Relaxed structures from a DFT study of CHOH adsorbed on Mo(110) precovered with 2.7 CH2CHCH2 per nm²

They can include metastable forms and reference structures, such as a clean host or a free molecule. Learned potentials proposed many of the starting structures, and made any amorphous part.

A slab (C10H17Mo64O), relaxed in rev-vdW-DF2 with the first 32 atoms held:
92
Lattice="10.9074 0 0 -3.6358 10.2836 0 0 0 22.5" pbc="T T F"
Mo 0 0 6
Mo 2.727 0 6
Mo 5.454 0 6
Mo 8.181 0 6
Mo -0.909 2.571 6
Mo 1.818 2.571 6
Mo 4.545 2.571 6
Mo 7.272 2.571 6
Mo -1.818 5.142 6
Mo 0.909 5.142 6
Mo 3.636 5.142 6
Mo 6.363 5.142 6
Mo -2.727 7.713 6
Mo 0 7.713 6
Mo 2.727 7.713 6
Mo 5.454 7.713 6
Mo 0.909 1.285 8.226
Mo 3.636 1.285 8.226
Mo 6.363 1.285 8.226
Mo 9.089 1.285 8.226
Mo 0 3.856 8.226
Mo 2.727 3.856 8.226
Mo 5.454 3.856 8.226
Mo 8.181 3.856 8.226
Mo -0.909 6.427 8.226
Mo 1.818 6.427 8.226
Mo 4.545 6.427 8.226
Mo 7.272 6.427 8.226
Mo -1.818 8.998 8.226
Mo 0.909 8.998 8.226
Mo 3.636 8.998 8.226
Mo 6.363 8.998 8.226
Mo -0.917 2.603 10.442
Mo 4.555 2.578 10.45
Mo 0.008 7.707 10.444
Mo 5.439 7.72 10.447
Mo 5.45 0.009 10.461
Mo 10.896 0.006 10.487
Mo 1.817 2.56 10.455
Mo 7.3 2.557 10.461
Mo 0.911 5.149 10.484
Mo 3.618 5.136 10.472
Mo 6.359 5.147 10.485
Mo -1.806 5.152 10.465
Mo 2.723 7.699 10.464
Mo 8.177 7.701 10.455
Mo -0.908 10.265 10.455
Mo 4.558 10.279 10.492
Mo 0.886 1.3 12.587
Mo 6.307 1.314 12.614
Mo 0.037 3.785 12.632
Mo 5.471 3.798 12.591
Mo 2.721 3.871 12.639
Mo -0.911 6.436 12.643
Mo 7.249 6.468 12.586
Mo -1.782 9.032 12.62
Mo 0.996 9.006 12.616
Mo 3.692 9.002 12.627
Mo 3.613 1.28 12.701
Mo 9.086 1.294 12.74
Mo 8.173 3.882 12.736
Mo 4.521 6.364 12.735
Mo 1.774 6.524 12.659
Mo 6.4 8.95 12.658
C 5.092 10.002 14.154
C 2.171 0.414 14.365
C 4.212 4.633 14.382
C 8.522 5.609 14.385
C 4.654 0.286 14.496
C 9.472 3.314 14.542
H 3.194 4.148 14.636
C 3.192 6.87 14.6
H -1.576 9.581 14.637
H -0.39 3.742 14.704
H -1.367 6.08 14.65
H 0.966 9.448 14.699
H 4.151 9.861 14.744
H 1.29 0.975 14.786
C 3.43 1.006 14.838
H 5.01 3.962 14.798
H 7.729 6.278 14.807
H 2.176 6.377 14.751
C 8.39 4.23 14.87
C 4.311 6.002 14.888
O 6.156 9.3 14.931
H 5.575 0.691 14.961
H 9.423 2.326 15.032
H 3.197 7.844 15.102
H 6.847 9.968 15.115
H 3.426 1.821 15.567
H 7.618 3.964 15.596
H 5.095 6.291 15.594

A slab (C10H17Mo64O), relaxed in rev-vdW-DF2 with the first 32 atoms held:
92
Lattice="10.9074 0 0 -3.6358 10.2836 0 0 0 22.5" pbc="T T F"
Mo 0 0 6
Mo 2.727 0 6
Mo 5.454 0 6
Mo 8.181 0 6
Mo -0.909 2.571 6
Mo 1.818 2.571 6
Mo 4.545 2.571 6
Mo 7.272 2.571 6
Mo -1.818 5.142 6
Mo 0.909 5.142 6
Mo 3.636 5.142 6
Mo 6.363 5.142 6
Mo -2.727 7.713 6
Mo 0 7.713 6
Mo 2.727 7.713 6
Mo 5.454 7.713 6
Mo 0.909 1.285 8.226
Mo 3.636 1.285 8.226
Mo 6.363 1.285 8.226
Mo 9.089 1.285 8.226
Mo 0 3.856 8.226
Mo 2.727 3.856 8.226
Mo 5.454 3.856 8.226
Mo 8.181 3.856 8.226
Mo -0.909 6.427 8.226
Mo 1.818 6.427 8.226
Mo 4.545 6.427 8.226
Mo 7.272 6.427 8.226
Mo -1.818 8.998 8.226
Mo 0.909 8.998 8.226
Mo 3.636 8.998 8.226
Mo 6.363 8.998 8.226
Mo -0.886 2.546 10.442
Mo 2.708 0.008 10.484
Mo 8.162 0.004 10.46
Mo 10.896 0.009 10.474
Mo 1.816 2.572 10.451
Mo 4.53 2.559 10.45
Mo 7.266 2.568 10.451
Mo 0.909 5.132 10.467
Mo -1.817 5.165 10.467
Mo 3.624 5.154 10.474
Mo 6.357 5.154 10.52
Mo 0.004 7.696 10.455
Mo 2.734 7.715 10.453
Mo 5.465 7.699 10.473
Mo 8.165 7.731 10.456
Mo 1.796 10.281 10.46
Mo 3.606 1.398 12.641
Mo 8.268 3.804 12.6
Mo 0.02 3.911 12.621
Mo 2.81 3.874 12.622
Mo -0.984 6.491 12.592
Mo -1.773 8.963 12.6
Mo 0.917 9.039 12.631
Mo 3.651 8.98 12.584
Mo 6.375 9.087 12.583
Mo 6.353 1.246 12.722
Mo 9.072 1.368 12.656
Mo 5.493 3.837 12.651
Mo 1.814 6.428 12.716
Mo 4.499 6.534 12.717
Mo 0.904 1.296 12.756
Mo 7.242 6.366 12.778
C 6.951 4.605 13.945
C 0.303 5.603 14.359
O 5.815 6.811 14.401
C -3.036 9.799 14.36
C 2.392 9.829 14.38
C 2.77 5.383 14.548
C -0.481 1.701 14.63
C 5.038 1.805 14.563
H 0.173 4.502 14.63
H 6.838 9.336 14.587
H 1.369 9.356 14.63
H 9.433 1.143 14.718
H 4.013 1.337 14.726
H 2.647 4.258 14.702
H 5.692 7.743 14.677
H -0.586 6.156 14.766
H -2.251 9.117 14.784
H 3.184 9.154 14.804
C 0.659 0.868 14.91
C 6.141 0.919 14.876
C 1.571 6.151 14.851
H 5.065 2.796 15.041
H 6.763 4.688 15.028
H 3.69 5.713 15.05
H -0.548 2.647 15.173
H 1.423 1.149 15.638
H 6.921 1.2 15.587
H 1.586 6.977 15.566

A slab (C10H17Mo64O), relaxed in rev-vdW-DF2 with the first 32 atoms held:
92
Lattice="10.9074 0 0 -3.6358 10.2836 0 0 0 22.5" pbc="T T F"
Mo 0 0 6
Mo 2.727 0 6
Mo 5.454 0 6
Mo 8.181 0 6
Mo -0.909 2.571 6
Mo 1.818 2.571 6
Mo 4.545 2.571 6
Mo 7.272 2.571 6
Mo -1.818 5.142 6
Mo 0.909 5.142 6
Mo 3.636 5.142 6
Mo 6.363 5.142 6
Mo -2.727 7.713 6
Mo 0 7.713 6
Mo 2.727 7.713 6
Mo 5.454 7.713 6
Mo 0.909 1.285 8.226
Mo 3.636 1.285 8.226
Mo 6.363 1.285 8.226
Mo 9.089 1.285 8.226
Mo 0 3.856 8.226
Mo 2.727 3.856 8.226
Mo 5.454 3.856 8.226
Mo 8.181 3.856 8.226
Mo -0.909 6.427 8.226
Mo 1.818 6.427 8.226
Mo 4.545 6.427 8.226
Mo 7.272 6.427 8.226
Mo -1.818 8.998 8.226
Mo 0.909 8.998 8.226
Mo 3.636 8.998 8.226
Mo 6.363 8.998 8.226
Mo 4.523 2.548 10.434
Mo 5.463 7.703 10.449
Mo 8.174 7.729 10.449
Mo 2.701 0.004 10.485
Mo 8.166 0.006 10.484
Mo 10.893 0.005 10.476
Mo -0.9 2.553 10.461
Mo 1.81 2.57 10.451
Mo 7.255 2.58 10.467
Mo -1.815 5.147 10.464
Mo 0.908 5.128 10.463
Mo 3.64 5.149 10.482
Mo 6.364 5.148 10.479
Mo 0.004 7.698 10.453
Mo 2.743 7.724 10.454
Mo 1.8 10.282 10.467
Mo 3.604 1.397 12.639
Mo 0.008 3.913 12.623
Mo 2.794 3.867 12.617
Mo 8.215 3.884 12.615
Mo -0.962 6.495 12.605
Mo 4.49 6.456 12.63
Mo -1.773 8.975 12.605
Mo 0.929 9.042 12.627
Mo 3.677 8.973 12.596
Mo 6.38 9.009 12.611
Mo 6.365 1.273 12.733
Mo 9.062 1.388 12.652
Mo 5.482 3.859 12.699
Mo 1.793 6.433 12.703
Mo 7.27 6.4 12.66
Mo 0.883 1.284 12.765
C 6.787 4.605 14.201
C 0.359 5.625 14.377
C -3.064 9.771 14.37
C 2.4 9.829 14.376
C 2.844 5.468 14.5
C -0.498 1.689 14.637
C 5.027 1.803 14.563
H 0.248 4.523 14.646
H 6.831 9.264 14.61
H 1.378 9.355 14.629
H 9.408 1.15 14.725
H 4.004 1.315 14.705
H 2.785 4.348 14.701
O 6.641 6.004 14.769
H -0.53 6.178 14.787
C 1.628 6.205 14.838
H -2.252 9.111 14.782
H 3.195 9.162 14.804
C 0.634 0.843 14.914
C 6.138 0.921 14.876
H 7.18 3.978 15.031
H 3.772 5.858 14.962
H 5.027 2.779 15.068
H -0.543 2.64 15.177
H 7.419 6.198 15.339
H 1.639 7.039 15.544
H 1.403 1.121 15.638
H 6.899 1.194 15.611

A slab (C10H17Mo64O), relaxed in rev-vdW-DF2 with the first 32 atoms held:
92
Lattice="10.9074 0 0 -3.6358 10.2836 0 0 0 22.5" pbc="T T F"
Mo 0 0 6
Mo 2.727 0 6
Mo 5.454 0 6
Mo 8.181 0 6
Mo -0.909 2.571 6
Mo 1.818 2.571 6
Mo 4.545 2.571 6
Mo 7.272 2.571 6
Mo -1.818 5.142 6
Mo 0.909 5.142 6
Mo 3.636 5.142 6
Mo 6.363 5.142 6
Mo -2.727 7.713 6
Mo 0 7.713 6
Mo 2.727 7.713 6
Mo 5.454 7.713 6
Mo 0.909 1.285 8.226
Mo 3.636 1.285 8.226
Mo 6.363 1.285 8.226
Mo 9.089 1.285 8.226
Mo 0 3.856 8.226
Mo 2.727 3.856 8.226
Mo 5.454 3.856 8.226
Mo 8.181 3.856 8.226
Mo -0.909 6.427 8.226
Mo 1.818 6.427 8.226
Mo 4.545 6.427 8.226
Mo 7.272 6.427 8.226
Mo -1.818 8.998 8.226
Mo 0.909 8.998 8.226
Mo 3.636 8.998 8.226
Mo 6.363 8.998 8.226
Mo 8.198 0.006 10.447
Mo -0.894 2.589 10.408
Mo 4.553 2.562 10.449
Mo 2.702 7.673 10.393
Mo 8.164 7.727 10.436
Mo 0.008 0.011 10.48
Mo 5.451 0.01 10.482
Mo 1.832 2.561 10.487
Mo 7.283 2.579 10.482
Mo 0.913 5.132 10.476
Mo 3.626 5.135 10.478
Mo 6.356 5.139 10.455
Mo -1.819 5.158 10.462
Mo 0.001 7.705 10.483
Mo 5.466 7.707 10.485
Mo -0.905 10.274 10.469
Mo 0.872 1.323 12.61
Mo 8.206 3.847 12.614
Mo 0.003 3.873 12.629
Mo 5.48 3.863 12.627
Mo -0.947 6.474 12.589
Mo 4.519 6.521 12.618
Mo -1.813 9.034 12.634
Mo 1.015 9.002 12.644
Mo 3.621 8.976 12.599
Mo 6.377 1.239 12.698
Mo 3.639 1.3 12.74
Mo 9.117 1.282 12.653
Mo 2.83 3.865 12.657
Mo 7.296 6.411 12.722
Mo 6.322 9.007 12.694
Mo 1.8 6.422 12.777
H 7.869 2.277 13.709
C 4.651 10.121 13.97
C 2.169 0.395 14.376
C 6.911 4.79 14.399
C 0.229 5.527 14.379
C 4.65 0.278 14.541
C 6.063 7.144 14.502
H 0.07 4.408 14.623
C 2.658 5.221 14.629
H -1.571 9.557 14.635
H 2.459 4.099 14.721
H 5.892 4.323 14.655
H 4.998 6.829 14.705
H 0.96 9.432 14.703
H 1.268 0.918 14.796
H 7.696 4.121 14.831
H -0.651 6.079 14.796
C 3.417 0.982 14.875
C 1.495 6.026 14.918
C 7.095 6.172 14.858
H 6.185 8.137 14.973
H 5.559 0.641 15.051
H 3.568 5.471 15.18
O 4.608 10.168 15.354
H 3.401 1.789 15.611
H 7.87 6.413 15.588
H 8.843 0.598 15.657
H 1.518 6.829 15.658

A slab (C10H17Mo64O), relaxed in rev-vdW-DF2 with the first 32 atoms held:
92
Lattice="10.9074 0 0 -3.6358 10.2836 0 0 0 22.5" pbc="T T F"
Mo 0 0 6
Mo 2.727 0 6
Mo 5.454 0 6
Mo 8.181 0 6
Mo -0.909 2.571 6
Mo 1.818 2.571 6
Mo 4.545 2.571 6
Mo 7.272 2.571 6
Mo -1.818 5.142 6
Mo 0.909 5.142 6
Mo 3.636 5.142 6
Mo 6.363 5.142 6
Mo -2.727 7.713 6
Mo 0 7.713 6
Mo 2.727 7.713 6
Mo 5.454 7.713 6
Mo 0.909 1.285 8.226
Mo 3.636 1.285 8.226
Mo 6.363 1.285 8.226
Mo 9.089 1.285 8.226
Mo 0 3.856 8.226
Mo 2.727 3.856 8.226
Mo 5.454 3.856 8.226
Mo 8.181 3.856 8.226
Mo -0.909 6.427 8.226
Mo 1.818 6.427 8.226
Mo 4.545 6.427 8.226
Mo 7.272 6.427 8.226
Mo -1.818 8.998 8.226
Mo 0.909 8.998 8.226
Mo 3.636 8.998 8.226
Mo 6.363 8.998 8.226
Mo 0.017 0.002 10.409
Mo 5.456 0.014 10.446
Mo 9.072 5.142 10.445
Mo 2.708 0.023 10.484
Mo -0.898 2.561 10.485
Mo 1.83 2.587 10.471
Mo 4.532 2.552 10.465
Mo 7.258 2.578 10.492
Mo 0.896 5.145 10.477
Mo 3.671 5.114 10.459
Mo 6.368 5.151 10.457
Mo -2.728 7.713 10.479
Mo -0.007 7.727 10.461
Mo 2.719 7.704 10.463
Mo 5.446 7.715 10.473
Mo 4.557 10.274 10.476
Mo 3.69 1.268 12.629
Mo 6.41 1.256 12.604
Mo 2.667 3.845 12.636
Mo 8.194 3.821 12.643
Mo -0.047 3.893 12.607
Mo 1.863 6.399 12.587
Mo 4.5 6.439 12.643
Mo 7.305 6.41 12.58
Mo -1.897 8.99 12.635
Mo 0.893 8.976 12.62
Mo 3.59 8.999 12.634
Mo 0.914 1.233 12.747
Mo 9.099 1.318 12.654
Mo 5.418 3.889 12.731
Mo -0.875 6.441 12.747
Mo 6.333 8.975 12.675
C 5.032 8.123 14.139
C 5.34 2.22 14.418
C 1.066 2.976 14.405
C 0.642 7.343 14.367
C 10.44 0.994 14.626
H 6.246 1.533 14.632
C 6.846 4.236 14.565
C -1.822 7.521 14.579
H 0.771 8.468 14.615
H 7.761 3.571 14.718
H 0.177 3.668 14.652
H 5.125 7.124 14.666
H -1.732 8.648 14.725
H 9.557 1.689 14.782
H 1.986 3.435 14.846
H 1.544 6.819 14.784
C 0.831 1.607 14.894
H 4.439 1.752 14.879
C 5.579 3.588 14.891
C -0.609 6.789 14.891
O 4.021 8.863 14.924
H 4.343 9.787 15.015
H 10.299 0.035 15.142
H 6.986 5.196 15.082
H 8.168 7.176 15.076
H 1.516 1.158 15.616
H 4.894 4.048 15.607
H -0.598 5.975 15.618
